Relaxed structures from a DFT study of the bcc Mo(110) / Mo-terminated A15 Mo3Si(001) junction

They can include metastable forms and reference structures, such as a clean host or a free molecule. Learned potentials proposed many of the starting structures, and made any amorphous part.

The stack (Mo172Si24), relaxed in r2SCAN under constraints:
196
Lattice="10.9177 0 0 4.0033 12.984 0 0 0 34" pbc="T T F"
Mo 0.946 1.298 6.5
Mo 3.676 1.298 6.5
Mo 6.405 1.298 6.5
Mo 9.134 1.298 6.5
Mo 2.839 3.895 6.5
Mo 5.568 3.895 6.5
Mo 8.297 3.895 6.5
Mo 11.027 3.895 6.5
Mo 2.002 6.492 6.5
Mo 4.731 6.492 6.5
Mo 7.46 6.492 6.5
Mo 10.19 6.492 6.5
Mo 3.894 9.089 6.5
Mo 6.623 9.089 6.5
Mo 9.353 9.089 6.5
Mo 12.082 9.089 6.5
Mo 5.786 11.686 6.5
Mo 8.516 11.686 6.5
Mo 11.245 11.686 6.5
Mo 13.975 11.686 6.5
Mo 0 0 8.723
Mo 2.729 0 8.723
Mo 5.459 0 8.723
Mo 8.188 0 8.723
Mo 1.892 2.597 8.723
Mo 4.622 2.597 8.723
Mo 7.351 2.597 8.723
Mo 10.081 2.597 8.723
Mo 3.785 5.194 8.723
Mo 6.514 5.194 8.723
Mo 9.244 5.194 8.723
Mo 11.973 5.194 8.723
Mo 2.948 7.79 8.723
Mo 5.677 7.79 8.723
Mo 8.407 7.79 8.723
Mo 11.136 7.79 8.723
Mo 4.84 10.387 8.723
Mo 7.57 10.387 8.723
Mo 10.299 10.387 8.723
Mo 13.029 10.387 8.723
Mo 2.009 6.488 10.941
Mo 4.739 6.482 10.928
Mo 10.197 6.48 10.948
Mo 3.894 9.089 10.934
Mo 6.632 9.088 10.939
Mo 9.353 9.089 10.923
Mo 12.073 9.089 10.939
Mo 5.779 11.69 10.941
Mo 8.509 11.697 10.948
Mo 13.967 11.695 10.928
Mo 0.946 1.3 10.966
Mo 3.676 1.298 10.953
Mo 6.397 1.303 10.956
Mo 9.129 1.314 10.962
Mo 2.839 3.893 10.967
Mo 5.574 3.879 10.962
Mo 8.306 3.89 10.956
Mo 11.027 3.896 10.953
Mo 7.461 6.479 10.956
Mo 11.245 11.699 10.956
Mo 10.905 0.01 13.143
Mo 3.798 5.183 13.143
Mo 2.976 7.797 13.143
Mo 5.662 7.814 13.136
Mo 8.434 7.766 13.13
Mo 11.135 7.766 13.141
Mo 4.812 10.38 13.144
Mo 7.57 10.412 13.141
Mo 10.273 10.411 13.13
Mo 13.044 10.363 13.136
Mo 5.419 0.008 13.217
Mo 8.177 0.029 13.158
Mo 1.893 2.596 13.159
Mo 4.651 2.607 13.212
Mo 7.352 2.597 13.225
Mo 10.052 2.586 13.211
Mo 6.526 5.164 13.158
Mo 9.284 5.186 13.216
Mo 11.964 5.202 13.208
Mo 6.741 12.975 13.208
Mo 4.838 6.554 15.226
Mo 9.352 9.089 15.182
Mo 13.867 11.622 15.226
Mo 2.105 6.591 15.316
Mo 7.513 6.577 15.313
Mo 6.619 9.081 15.28
Mo 12.085 9.095 15.279
Mo 5.683 11.585 15.317
Mo 11.193 11.601 15.314
Mo 6.32 1.167 15.433
Mo 0.902 1.254 15.386
Mo 3.553 1.304 15.392
Mo 2.883 3.94 15.385
Mo 11.15 3.89 15.391
Mo 8.387 4.028 15.431
Mo 9.108 1.246 15.483
Mo 5.595 3.946 15.485
Mo 10.232 6.597 15.76
Mo 8.474 11.583 15.752
Mo 3.893 9.088 15.935
Si 8.316 5.846 17.627
Mo 3.892 6.322 17.627
Mo 6.055 7.496 17.639
Si 12.646 7.996 17.569
Mo 8.259 8.514 17.6
Mo 10.442 9.659 17.599
Si 6.055 10.176 17.57
Mo 12.647 10.677 17.639
Mo 3.892 11.851 17.628
Si 10.384 12.326 17.627
Si 10.627 1.549 17.653
Si 4.071 3.641 17.653
Mo 1.683 5.316 17.667
Mo 6.1 12.858 17.668
Mo 4.267 0.89 17.791
Mo 6.28 2.104 17.82
Mo 8.414 3.086 17.816
Mo 10.43 4.298 17.789
Mo 1.89 2.595 18.465
Mo 8.528 0.379 18.641
Mo 6.169 4.811 18.643
Mo 10.463 6.96 18.681
Mo 3.892 9.086 18.665
Mo 8.238 11.212 18.681
Mo 0.339 0.441 20.02
Mo 3.441 4.748 20.02
Mo 2.299 6.934 20.02
Si 5.027 6.923 20.025
Mo 7.757 6.929 20.03
Mo 6.609 9.091 20.018
Si 9.351 9.086 20.015
Mo 12.092 9.081 20.018
Mo 5.484 11.239 20.02
Mo 10.944 11.244 20.03
Si 13.674 11.25 20.025
Si 3.031 0.436 20.069
Mo 5.801 0.413 20.072
Mo 4.602 2.594 20.06
Si 7.349 2.594 20.119
Mo 10.095 2.595 20.059
Mo 8.897 4.776 20.072
Si 11.667 4.752 20.068
Mo 8.522 0.421 21.143
Mo 1.89 2.594 21.099
Mo 6.175 4.767 21.144
Mo 10.495 6.929 21.168
Mo 3.891 9.086 21.176
Mo 8.206 11.244 21.167
Mo 4.118 0.974 22.458
Si 10.654 1.512 22.458
Mo 6.273 2.051 22.458
Mo 8.424 3.138 22.458
Si 4.043 3.676 22.458
Mo 10.58 4.215 22.458
Mo 1.813 5.302 22.458
Si 8.35 5.84 22.458
Mo 3.968 6.379 22.458
Mo 6.119 7.466 22.458
Si 12.656 8.004 22.458
Mo 8.275 8.543 22.458
Mo 10.426 9.63 22.458
Si 6.045 10.168 22.458
Mo 12.581 10.707 22.458
Mo 3.815 11.794 22.458
Si 10.351 12.332 22.458
Mo 5.97 12.871 22.458
Mo 8.501 0.43 23.682
Mo 1.89 2.594 23.682
Mo 6.196 4.758 23.682
Mo 10.503 6.922 23.682
Mo 3.891 9.086 23.682
Mo 8.198 11.25 23.682
Mo 0.312 0.429 24.907
Si 3.042 0.43 24.907
Mo 5.773 0.432 24.907
Mo 4.618 2.593 24.907
Si 7.349 2.594 24.907
Mo 10.079 2.596 24.907
Mo 3.468 4.76 24.907
Mo 8.924 4.757 24.907
Si 11.655 4.758 24.907
Mo 2.313 6.921 24.907
Si 5.044 6.922 24.907
Mo 7.775 6.924 24.907
Mo 6.62 9.085 24.907
Si 9.35 9.086 24.907
Mo 12.081 9.088 24.907
Mo 10.926 11.249 24.907
Mo 5.47 11.252 24.907
Si 13.657 11.25 24.907
Mo 8.501 0.43 26.132
Mo 1.89 2.594 26.132
Mo 6.196 4.758 26.132
Mo 10.503 6.922 26.132
Mo 3.891 9.086 26.132
Mo 8.198 11.25 26.132

The stack (Mo173Si24), relaxed in r2SCAN under constraints:
197
Lattice="10.9177 0 0 4.0033 12.984 0 0 0 34" pbc="T T F"
Mo 0.946 1.298 6.5
Mo 3.676 1.298 6.5
Mo 6.405 1.298 6.5
Mo 9.134 1.298 6.5
Mo 2.839 3.895 6.5
Mo 5.568 3.895 6.5
Mo 8.297 3.895 6.5
Mo 11.027 3.895 6.5
Mo 2.002 6.492 6.5
Mo 4.731 6.492 6.5
Mo 7.46 6.492 6.5
Mo 10.19 6.492 6.5
Mo 3.894 9.089 6.5
Mo 6.623 9.089 6.5
Mo 9.353 9.089 6.5
Mo 12.082 9.089 6.5
Mo 5.786 11.686 6.5
Mo 8.516 11.686 6.5
Mo 11.245 11.686 6.5
Mo 13.975 11.686 6.5
Mo 0 0 8.723
Mo 2.729 0 8.723
Mo 5.459 0 8.723
Mo 8.188 0 8.723
Mo 1.892 2.597 8.723
Mo 4.622 2.597 8.723
Mo 7.351 2.597 8.723
Mo 10.081 2.597 8.723
Mo 3.785 5.194 8.723
Mo 6.514 5.194 8.723
Mo 9.244 5.194 8.723
Mo 11.973 5.194 8.723
Mo 2.948 7.79 8.723
Mo 5.677 7.79 8.723
Mo 8.407 7.79 8.723
Mo 11.136 7.79 8.723
Mo 4.84 10.387 8.723
Mo 7.57 10.387 8.723
Mo 10.299 10.387 8.723
Mo 13.029 10.387 8.723
Mo 5.576 3.887 10.945
Mo 8.306 3.899 10.933
Mo 11.044 3.89 10.92
Mo 2.014 6.489 10.939
Mo 4.73 6.493 10.923
Mo 7.447 6.495 10.938
Mo 10.19 6.492 10.929
Mo 3.886 9.098 10.945
Mo 9.336 9.093 10.92
Mo 12.074 9.084 10.932
Mo 0.962 1.28 10.96
Mo 3.687 1.292 10.962
Mo 6.417 1.292 10.967
Mo 9.139 1.293 10.971
Mo 2.848 3.888 10.954
Mo 6.614 9.097 10.954
Mo 5.775 11.693 10.962
Mo 8.5 11.704 10.96
Mo 11.241 11.69 10.971
Mo 13.963 11.692 10.969
Mo 10.146 2.653 13.1
Mo 6.513 5.189 13.142
Mo 9.286 5.235 13.141
Mo 11.988 5.224 13.136
Mo 11.093 7.748 13.141
Mo 2.948 7.797 13.142
Mo 8.39 7.76 13.136
Mo 10.233 10.331 13.099
Mo 0.03 0.024 13.222
Mo 2.73 0 13.238
Mo 1.933 2.58 13.171
Mo 4.655 2.602 13.191
Mo 7.381 2.659 13.164
Mo 3.826 5.172 13.152
Mo 5.636 7.812 13.151
Mo 12.999 10.326 13.166
Mo 4.807 10.383 13.193
Mo 7.529 10.405 13.171
Mo 9.433 12.961 13.222
Mo 8.186 0 13.261
Mo 11.182 4.034 15.241
Mo 4.727 6.493 15.231
Mo 9.195 8.946 15.242
Mo 6.512 1.542 15.276
Mo 9.427 1.651 15.291
Mo 8.414 4.079 15.338
Mo 2.016 6.474 15.324
Mo 7.441 6.506 15.322
Mo 11.964 8.901 15.34
Mo 10.95 11.327 15.289
Mo 13.873 11.452 15.277
Mo 2.923 3.976 15.358
Mo 6.538 9.009 15.358
Mo 1.072 1.379 15.535
Mo 3.789 1.429 15.467
Mo 5.678 11.561 15.471
Mo 8.39 11.604 15.531
Mo 5.619 4.009 15.795
Mo 3.841 8.984 15.765
Mo 10.187 6.489 16.072
Mo 12.186 12.98 16.643
Si 8.025 5.403 17.635
Si 12.341 7.57 17.638
Si 10.348 1.086 17.738
Mo 8.021 2.716 17.713
Si 3.727 3.215 17.692
Mo 10.217 3.724 17.681
Mo 12.372 4.884 17.704
Mo 3.642 5.906 17.672
Mo 5.808 7.066 17.669
Mo 7.998 8.088 17.703
Mo 10.152 9.25 17.682
Si 5.719 9.757 17.692
Mo 12.347 10.259 17.715
Si 10.02 11.887 17.74
Mo 5.88 1.598 17.802
Mo 3.57 11.372 17.805
Mo 3.804 0.472 17.881
Mo 5.64 12.502 17.889
Mo 1.561 2.204 18.744
Mo 5.868 4.322 18.747
Mo 10.184 6.486 18.747
Mo 3.581 8.649 18.747
Mo 7.888 10.769 18.739
Mo 12.185 12.979 19.006
Mo 4.286 2.169 20.149
Mo 9.744 2.159 20.134
Mo 3.145 4.327 20.113
Mo 8.604 4.335 20.105
Si 11.33 4.329 20.106
Si 4.725 6.486 20.088
Mo 7.461 6.482 20.096
Mo 12.906 6.49 20.096
Mo 6.306 8.645 20.112
Si 9.037 8.644 20.106
Mo 11.763 8.638 20.106
Mo 10.623 10.814 20.134
Mo 10.901 0 20.175
Si 7.016 2.194 20.151
Mo 5.164 10.804 20.151
Si 13.351 10.779 20.151
Si 6.728 12.978 20.204
Mo 9.465 12.973 20.173
Mo 1.562 2.174 21.244
Mo 3.582 8.636 21.25
Mo 7.888 10.798 21.243
Mo 5.868 4.337 21.251
Mo 10.183 6.487 21.268
Mo 12.185 12.978 21.364
Mo 3.799 0.538 22.562
Si 10.335 1.076 22.562
Mo 5.954 1.615 22.562
Mo 8.105 2.702 22.562
Si 3.724 3.24 22.562
Mo 10.261 3.779 22.562
Mo 12.412 4.866 22.562
Si 8.03 5.404 22.562
Mo 3.649 5.943 22.562
Mo 5.8 7.03 22.562
Si 12.337 7.568 22.562
Mo 7.956 8.107 22.562
Mo 10.107 9.194 22.562
Si 5.726 9.732 22.562
Mo 12.262 10.271 22.562
Mo 14.413 11.358 22.562
Si 10.032 11.896 22.562
Mo 5.651 12.435 22.562
Mo 1.571 2.158 23.785
Mo 5.877 4.322 23.785
Mo 10.184 6.486 23.785
Mo 3.572 8.65 23.785
Mo 7.879 10.814 23.785
Mo 12.185 12.978 23.785
Mo 4.299 2.157 25.011
Si 7.03 2.158 25.011
Mo 9.76 2.16 25.011
Mo 3.149 4.324 25.011
Mo 8.605 4.321 25.011
Si 11.336 4.322 25.011
Si 4.725 6.486 25.011
Mo 7.455 6.488 25.011
Mo 12.912 6.485 25.011
Mo 6.301 8.649 25.011
Si 9.031 8.65 25.011
Mo 11.762 8.652 25.011
Mo 5.151 10.816 25.011
Mo 10.607 10.813 25.011
Si 13.338 10.814 25.011
Si 6.726 12.978 25.011
Mo 9.457 12.98 25.011
Mo 14.914 12.977 25.011
Mo 1.571 2.158 26.236
Mo 5.877 4.322 26.236
Mo 10.184 6.486 26.236
Mo 3.572 8.65 26.236
Mo 7.879 10.814 26.236
Mo 12.185 12.978 26.236

The stack (Mo173Si24), relaxed in r2SCAN under constraints:
197
Lattice="10.9177 0 0 4.0033 12.984 0 0 0 34" pbc="T T F"
Mo 0.946 1.298 6.5
Mo 3.676 1.298 6.5
Mo 6.405 1.298 6.5
Mo 9.134 1.298 6.5
Mo 2.839 3.895 6.5
Mo 5.568 3.895 6.5
Mo 8.297 3.895 6.5
Mo 11.027 3.895 6.5
Mo 2.002 6.492 6.5
Mo 4.731 6.492 6.5
Mo 7.46 6.492 6.5
Mo 10.19 6.492 6.5
Mo 3.894 9.089 6.5
Mo 6.623 9.089 6.5
Mo 9.353 9.089 6.5
Mo 12.082 9.089 6.5
Mo 5.786 11.686 6.5
Mo 8.516 11.686 6.5
Mo 11.245 11.686 6.5
Mo 13.975 11.686 6.5
Mo 0 0 8.723
Mo 2.729 0 8.723
Mo 5.459 0 8.723
Mo 8.188 0 8.723
Mo 1.892 2.597 8.723
Mo 4.622 2.597 8.723
Mo 7.351 2.597 8.723
Mo 10.081 2.597 8.723
Mo 3.785 5.194 8.723
Mo 6.514 5.194 8.723
Mo 9.244 5.194 8.723
Mo 11.973 5.194 8.723
Mo 2.948 7.79 8.723
Mo 5.677 7.79 8.723
Mo 8.407 7.79 8.723
Mo 11.136 7.79 8.723
Mo 4.84 10.387 8.723
Mo 7.57 10.387 8.723
Mo 10.299 10.387 8.723
Mo 13.029 10.387 8.723
Mo 3.66 1.305 10.92
Mo 6.396 1.295 10.934
Mo 9.127 1.306 10.944
Mo 3.903 9.079 10.947
Mo 6.632 9.094 10.932
Mo 9.371 9.086 10.919
Mo 5.775 11.69 10.94
Mo 8.517 11.687 10.93
Mo 11.261 11.685 10.938
Mo 13.977 11.683 10.923
Mo 0.938 1.304 10.954
Mo 2.822 3.912 10.96
Mo 5.564 3.902 10.971
Mo 8.287 3.901 10.964
Mo 11.014 3.901 10.962
Mo 2.013 6.484 10.962
Mo 4.743 6.486 10.971
Mo 7.466 6.489 10.971
Mo 10.205 6.473 10.96
Mo 12.093 9.079 10.955
Mo 8.192 0.003 13.143
Mo 4.554 2.544 13.102
Mo 8.471 7.852 13.097
Mo 4.841 10.377 13.146
Mo 7.613 10.432 13.145
Mo 10.317 10.42 13.136
Mo 13.067 10.366 13.149
Mo 9.421 12.945 13.141
Mo 6.718 12.954 13.137
Mo 10.875 0.021 13.154
Mo 7.32 2.534 13.158
Mo 1.851 2.613 13.172
Mo 10.046 2.592 13.189
Mo 3.751 5.167 13.221
Mo 9.27 5.215 13.222
Mo 11.971 5.193 13.238
Mo 2.98 7.796 13.196
Mo 5.707 7.847 13.172
Mo 11.176 7.773 13.173
Mo 6.525 5.194 13.259
Mo 3.527 1.171 15.24
Mo 9.517 9.243 15.245
Mo 13.995 11.681 15.232
Mo 6.292 1.127 15.335
Mo 5.279 3.555 15.295
Mo 8.181 3.634 15.274
Mo 4.817 6.695 15.28
Mo 7.758 6.865 15.285
Mo 6.743 9.289 15.346
Mo 5.782 11.712 15.33
Mo 11.278 11.685 15.32
Mo 0.863 1.216 15.357
Mo 12.168 9.17 15.36
Mo 2.713 3.817 15.543
Mo 10.901 3.75 15.458
Mo 2.097 6.605 15.48
Mo 10.315 6.576 15.523
Mo 3.951 9.172 15.694
Mo 9.084 1.161 15.883
Mo 8.531 11.705 16.077
Mo 6.546 5.216 16.642
Si 6.393 10.636 17.645
Si 10.712 12.804 17.63
Mo 2.353 0.339 17.705
Mo 4.509 1.497 17.679
Si 11.012 2.008 17.693
Mo 6.707 2.503 17.712
Si 4.379 4.136 17.734
Si 8.711 6.318 17.743
Mo 6.384 7.941 17.719
Si 13.02 8.45 17.691
Mo 8.577 8.954 17.687
Mo 10.73 10.118 17.704
Mo 12.924 11.138 17.666
Mo 4.174 12.299 17.68
Mo 8.848 3.63 17.796
Mo 4.245 6.842 17.813
Mo 10.936 4.746 17.863
Mo 2.185 5.699 17.906
Mo 8.866 0.903 18.746
Mo 10.848 7.435 18.73
Mo 4.236 9.562 18.748
Mo 8.548 11.72 18.746
Mo 2.253 3.017 18.753
Mo 6.548 5.222 19.006
Mo 0.666 0.894 20.115
Si 3.402 0.892 20.107
Mo 6.128 0.887 20.104
Si 7.715 3.028 20.149
Mo 4.987 3.062 20.133
Mo 10.442 3.052 20.146
Mo 8.112 7.391 20.135
Mo 6.971 9.568 20.107
Si 9.698 9.561 20.106
Mo 12.426 9.56 20.11
Mo 5.829 11.717 20.098
Mo 11.273 11.726 20.095
Si 14.007 11.719 20.089
Mo 3.831 5.221 20.179
Mo 9.27 5.231 20.169
Si 12 5.227 20.203
Mo 2.649 7.401 20.154
Si 5.383 7.426 20.154
Mo 2.25 3.048 21.249
Mo 10.846 7.407 21.24
Mo 4.233 9.57 21.248
Mo 8.862 0.885 21.256
Mo 8.551 11.718 21.27
Mo 6.549 5.228 21.364
Mo 2.319 0.356 22.561
Mo 4.47 1.443 22.561
Si 11.007 1.981 22.561
Mo 6.625 2.52 22.561
Mo 8.776 3.607 22.561
Si 4.395 4.145 22.561
Mo 10.932 4.684 22.561
Mo 2.165 5.771 22.561
Si 8.702 6.309 22.561
Mo 4.321 6.848 22.561
Mo 6.472 7.935 22.561
Si 13.008 8.473 22.561
Mo 8.627 9.012 22.561
Mo 10.778 10.099 22.561
Si 6.397 10.637 22.561
Mo 12.933 11.176 22.561
Mo 4.167 12.263 22.561
Si 10.703 12.801 22.561
Mo 8.853 0.899 23.785
Mo 2.242 3.063 23.785
Mo 6.549 5.227 23.785
Mo 10.855 7.391 23.785
Mo 4.244 9.555 23.785
Mo 8.55 11.719 23.785
Mo 0.664 0.898 25.01
Si 3.394 0.899 25.01
Mo 6.125 0.901 25.01
Mo 4.97 3.062 25.01
Si 7.701 3.063 25.01
Mo 10.432 3.065 25.01
Mo 3.82 5.229 25.01
Mo 9.277 5.226 25.01
Si 12.007 5.227 25.01
Mo 2.665 7.39 25.01
Si 5.396 7.391 25.01
Mo 8.127 7.393 25.01
Mo 6.972 9.554 25.01
Si 9.703 9.555 25.01
Mo 12.433 9.557 25.01
Mo 5.822 11.721 25.01
Mo 11.278 11.718 25.01
Si 14.009 11.719 25.01
Mo 8.853 0.899 26.235
Mo 2.242 3.063 26.235
Mo 6.549 5.227 26.235
Mo 10.855 7.391 26.235
Mo 4.244 9.555 26.235
Mo 8.55 11.719 26.235

The stack (Mo171Si24), relaxed in r2SCAN under constraints:
195
Lattice="10.9177 0 0 4.0033 12.984 0 0 0 34" pbc="T T F"
Mo 0.946 1.298 6.5
Mo 3.676 1.298 6.5
Mo 6.405 1.298 6.5
Mo 9.134 1.298 6.5
Mo 2.839 3.895 6.5
Mo 5.568 3.895 6.5
Mo 8.297 3.895 6.5
Mo 11.027 3.895 6.5
Mo 2.002 6.492 6.5
Mo 4.731 6.492 6.5
Mo 7.46 6.492 6.5
Mo 10.19 6.492 6.5
Mo 3.894 9.089 6.5
Mo 6.623 9.089 6.5
Mo 9.353 9.089 6.5
Mo 12.082 9.089 6.5
Mo 5.786 11.686 6.5
Mo 8.516 11.686 6.5
Mo 11.245 11.686 6.5
Mo 13.975 11.686 6.5
Mo 0 0 8.723
Mo 2.729 0 8.723
Mo 5.459 0 8.723
Mo 8.188 0 8.723
Mo 1.892 2.597 8.723
Mo 4.622 2.597 8.723
Mo 7.351 2.597 8.723
Mo 10.081 2.597 8.723
Mo 3.785 5.194 8.723
Mo 6.514 5.194 8.723
Mo 9.244 5.194 8.723
Mo 11.973 5.194 8.723
Mo 2.948 7.79 8.723
Mo 5.677 7.79 8.723
Mo 8.407 7.79 8.723
Mo 11.136 7.79 8.723
Mo 4.84 10.387 8.723
Mo 7.57 10.387 8.723
Mo 10.299 10.387 8.723
Mo 13.029 10.387 8.723
Mo 8.302 3.889 10.947
Mo 11.03 3.891 10.938
Mo 2.014 6.488 10.935
Mo 4.738 6.479 10.926
Mo 7.456 6.486 10.946
Mo 10.191 6.485 10.936
Mo 3.893 9.094 10.933
Mo 6.629 9.09 10.941
Mo 9.348 9.099 10.924
Mo 12.071 9.092 10.935
Mo 5.779 11.691 10.941
Mo 13.966 11.694 10.936
Mo 0.946 1.291 10.963
Mo 3.684 1.295 10.967
Mo 6.399 1.303 10.967
Mo 9.127 1.312 10.967
Mo 2.844 3.88 10.967
Mo 5.577 3.874 10.963
Mo 8.508 11.706 10.958
Mo 11.239 11.704 10.967
Mo 3.811 5.162 13.138
Mo 2.968 7.795 13.13
Mo 5.658 7.814 13.127
Mo 8.432 7.762 13.126
Mo 11.124 7.78 13.129
Mo 7.566 10.428 13.141
Mo 10.277 10.417 13.131
Mo 13.045 10.369 13.147
Mo 0.007 0.012 13.158
Mo 2.737 0.001 13.224
Mo 8.175 0.029 13.168
Mo 1.895 2.582 13.155
Mo 10.06 2.592 13.177
Mo 6.525 5.146 13.152
Mo 9.277 5.191 13.17
Mo 11.959 5.208 13.16
Mo 4.809 10.384 13.153
Mo 5.423 0.019 13.272
Mo 4.661 2.579 13.256
Mo 7.341 2.591 13.251
Mo 4.805 6.503 15.187
Mo 9.303 9.084 15.176
Mo 2.85 3.933 15.349
Mo 11.138 3.971 15.282
Mo 2.059 6.537 15.273
Mo 7.488 6.537 15.278
Mo 6.607 9.054 15.27
Mo 12.05 9.057 15.265
Mo 5.698 11.583 15.345
Mo 11.24 11.64 15.336
Mo 13.877 11.618 15.254
Mo 0.913 1.314 15.424
Mo 8.378 4.004 15.389
Mo 3.547 1.286 15.459
Mo 9.157 1.271 15.468
Mo 6.481 1.285 15.564
Mo 5.565 3.884 15.639
Mo 8.511 11.66 15.643
Mo 10.219 6.578 15.845
Mo 3.887 9.024 15.847
Si 12.527 7.826 17.524
Mo 7.806 2.834 17.633
Si 3.885 3.586 17.645
Mo 10.185 3.929 17.644
Mo 12.42 5.131 17.601
Si 8.192 5.647 17.569
Mo 3.751 6.197 17.57
Mo 5.959 7.326 17.597
Mo 8.171 8.352 17.589
Mo 10.378 9.474 17.565
Si 5.965 10.03 17.554
Mo 12.629 10.51 17.594
Mo 3.911 11.706 17.622
Si 10.277 12.086 17.619
Mo 6.268 12.809 17.605
Mo 4.771 1.152 17.695
Si 10.547 1.323 17.668
Mo 8.361 0.27 18.468
Mo 1.806 2.419 18.451
Mo 6.021 4.588 18.602
Mo 10.341 6.737 18.618
Mo 3.802 8.926 18.616
Mo 8.141 11.122 18.609
Mo 0.231 0.272 19.977
Si 2.972 0.298 19.978
Mo 5.691 0.258 20.029
Si 7.217 2.412 20.034
Mo 9.934 2.408 19.977
Mo 4.49 2.452 20.032
Mo 3.303 4.598 19.982
Mo 8.746 4.579 19.978
Si 11.503 4.566 19.967
Mo 7.633 6.748 19.969
Mo 2.166 6.762 19.965
Si 4.906 6.757 19.963
Mo 6.522 8.935 19.967
Si 9.246 8.923 19.961
Mo 11.98 8.908 19.963
Mo 5.411 11.099 19.969
Mo 10.854 11.083 19.977
Si 13.567 11.102 19.961
Mo 8.403 0.252 21.06
Mo 1.768 2.433 21.054
Mo 6.049 4.599 21.104
Mo 10.373 6.749 21.114
Mo 3.786 8.929 21.113
Mo 8.111 11.089 21.104
Mo 4.005 0.809 22.396
Si 10.541 1.347 22.396
Mo 6.16 1.886 22.396
Mo 8.311 2.973 22.396
Si 3.93 3.511 22.396
Mo 10.466 4.05 22.396
Mo 1.7 5.137 22.396
Si 8.236 5.675 22.396
Mo 3.855 6.214 22.396
Mo 6.006 7.301 22.396
Si 12.543 7.839 22.396
Mo 8.162 8.378 22.396
Mo 10.313 9.465 22.396
Si 5.932 10.003 22.396
Mo 12.468 10.542 22.396
Mo 3.701 11.629 22.396
Si 10.238 12.167 22.396
Mo 5.857 12.706 22.396
Mo 8.388 0.266 23.62
Mo 1.777 2.429 23.62
Mo 6.083 4.593 23.62
Mo 10.39 6.757 23.62
Mo 3.778 8.921 23.62
Mo 8.085 11.085 23.62
Mo 0.198 0.264 24.845
Si 2.929 0.266 24.845
Mo 5.66 0.267 24.845
Mo 4.505 2.428 24.845
Si 7.236 2.429 24.845
Mo 9.966 2.431 24.845
Mo 3.355 4.595 24.845
Mo 8.811 4.592 24.845
Si 11.542 4.593 24.845
Mo 2.2 6.756 24.845
Si 4.931 6.757 24.845
Mo 7.661 6.759 24.845
Mo 6.506 8.92 24.845
Si 9.237 8.921 24.845
Mo 11.968 8.923 24.845
Mo 5.357 11.087 24.845
Mo 10.813 11.084 24.845
Si 13.544 11.085 24.845
Mo 8.388 0.266 26.071
Mo 1.777 2.429 26.071
Mo 6.083 4.593 26.071
Mo 10.39 6.757 26.071
Mo 3.778 8.921 26.071
Mo 8.085 11.085 26.071
